Relaxed structures from a DFT study of a 4-layer stack of MoS2 in AbA BcB CbC BcB stacking; sites lettered from the bottom, anions in capitals

They can include metastable forms, forms that only their symmetry keeps from distorting, and reference structures, such as a clean host or a free molecule. Many lattices were held, and may come from another functional.

A free-standing sheet (4 Mo and 8 S atoms), relaxed in r2SCAN+rVV10:
12
Lattice="2.7463 -1.5856 0 2.7463 1.5856 0 0 0 37" pbc="T T F"
S 0 0 7.609
Mo 1.831 0 9.167
S 0 0 10.726
S 1.831 0 13.823
Mo 3.662 0 15.381
S 1.831 0 16.94
S 3.662 0 20.05
Mo 1.831 0 21.608
S 3.662 0 23.167
S 1.831 0 26.284
Mo 3.662 0 27.843
S 1.831 0 29.401

A free-standing sheet (4 Mo and 8 S atoms), relaxed in rev-vdW-DF2:
12
Lattice="2.7394 -1.5816 0 2.7394 1.5816 0 0 0 37" pbc="T T F"
S 0 0 7.669
Mo 1.826 0 9.24
S 0 0 10.812
S 1.826 0 13.83
Mo 3.653 0 15.401
S 1.826 0 16.974
S 3.653 0 20.014
Mo 1.826 0 21.586
S 3.653 0 23.159
S 1.826 0 26.2
Mo 3.653 0 27.773
S 1.826 0 29.343

A free-standing sheet (4 Mo and 8 S atoms), relaxed in optB86b-vdW:
12
Lattice="2.7376 -1.5805 0 2.7376 1.5805 0 0 0 37" pbc="T T F"
S 0 0 7.638
Mo 1.825 0 9.209
S 0 0 10.782
S 1.825 0 13.82
Mo 3.65 0 15.392
S 1.825 0 16.966
S 3.65 0 20.023
Mo 1.825 0 21.596
S 3.65 0 23.169
S 1.825 0 26.229
Mo 3.65 0 27.802
S 1.825 0 29.373

A free-standing sheet (4 Mo and 8 S atoms), relaxed in LDA:
12
Lattice="2.7023 -1.5602 0 2.7023 1.5602 0 0 0 37" pbc="T T F"
S 0 0 7.902
Mo 1.802 0 9.459
S 0 0 11.018
S 1.802 0 13.911
Mo 3.603 0 15.468
S 1.802 0 17.028
S 3.603 0 19.956
Mo 1.802 0 21.515
S 3.603 0 23.074
S 1.802 0 25.999
Mo 3.603 0 27.558
S 1.802 0 29.115
